Relaxed crystal structures

K4PdSn4 (C2/c), relaxed in PBE:
{"group": "C2/c", "cell": {"a": 15.257, "b": 6.719, "c": 14.483, "beta": 117.97}, "sites": [["Pd", "4e", 0, 0.7266, 0.25], ["Sn", "8f", 0.0791, 0.3838, 0.2131], ["Sn", "8f", 0.085, 0.0694, 0.3626], ["K", "8f", 0.1468, 0.8962, 0.1507], ["K", "8f", 0.1472, 0.5627, 0.4926]]}

K4Pd2Sn9 (I4mm), relaxed in PBE:
{"group": "I4mm", "cell": {"a": 11.009, "c": 8.839}, "sites": [["Pd", "2a", 0, 0, 0], ["Pd", "2a", 0, 0, 0.6431], ["Sn", "2a", 0, 0, 0.3282], ["Sn", "8d", 0.2278, 0, 0.1137], ["Sn", "8c", 0.1502, 0.1502, 0.8287], ["K", "8d", 0.3046, 0, 0.5075]]}

Cs4Pd2Sn9 (I4mm), relaxed in PBE:
{"group": "I4mm", "cell": {"a": 11.849, "c": 9.022}, "sites": [["Pd", "2a", 0, 0, 0], ["Pd", "2a", 0, 0, 0.6433], ["Sn", "2a", 0, 0, 0.3247], ["Sn", "8d", 0.2116, 0, 0.1097], ["Sn", "8c", 0.138, 0.138, 0.8304], ["Cs", "8d", 0.3116, 0, 0.5093]]}

Cs4Pd2Sn9 (I4), relaxed in PBE:
{"group": "I4", "cell": {"a": 13.133, "c": 8.791}, "sites": [["Cs", "8c", 0.114, 0.2831, 0], ["Pd", "2a", 0, 0, 0.1161], ["Pd", "2a", 0, 0, 0.4808], ["Sn", "2a", 0, 0, 0.8069], ["Sn", "8c", 0.0638, 0.1821, 0.5903], ["Sn", "8c", 0.0729, 0.8424, 0.303]]}

K4PdSn4 (F-43m), relaxed in PBE:
{"group": "F-43m", "cell": {"a": 10.655}, "sites": [["Pd", "4c", 0.25, 0.25, 0.25], ["Sn", "16e", 0.1027, 0.1027, 0.1027], ["K", "16e", 0.6248, 0.6248, 0.6248]]}

Rb4PdSn4 (C2/c), relaxed in PBE:
{"group": "C2/c", "cell": {"a": 15.886, "b": 6.784, "c": 15.094, "beta": 118.08}, "sites": [["Pd", "4e", 0, 0.7293, 0.25], ["Sn", "8f", 0.0765, 0.3865, 0.2158], ["Sn", "8f", 0.081, 0.0721, 0.3581], ["Rb", "8f", 0.1477, 0.8982, 0.1512], ["Rb", "8f", 0.1477, 0.5642, 0.4936]]}

BaPdSn3 (I4mm), relaxed in PBE:
{"group": "I4mm", "cell": {"a": 4.961, "c": 11.341}, "sites": [["Ba", "2a", 0, 0, 0], ["Pd", "2a", 0, 0, 0.6499], ["Sn", "2a", 0, 0, 0.4137], ["Sn", "4b", 0, 0.5, 0.2496]]}
